Relaxed surfaces of Rb3Ga2As2 (Immm)

Miller indices refer to the conventional cell with roughly a = 4.0 Å, b = 5.4 Å, c = 19.4 Å. A slab's termination, or an adsorbate's site, needn't be the most stable one. Unless it was free, the lattice is the bulk crystal's, which may come from another functional.

A (001) slab (4 As, 4 Ga and 6 Rb atoms), relaxed in LDA:
14
Lattice="4.0013 0 0 0 5.4241 0 0 0 32.7802" pbc="T T F"
Rb 2.001 0 7.957
As 0 2.712 8.974
Ga 2.001 2.712 10.351
Rb 0 0 11.562
Ga 2.001 2.712 12.736
As 0 2.712 14.111
Rb 2.001 0 15.153
Rb 0 2.712 17.627
As 2.001 0 18.669
Ga 0 0 20.045
Rb 2.001 2.712 21.218
Ga 0 0 22.429
As 2.001 0 23.806
Rb 0 2.712 24.823
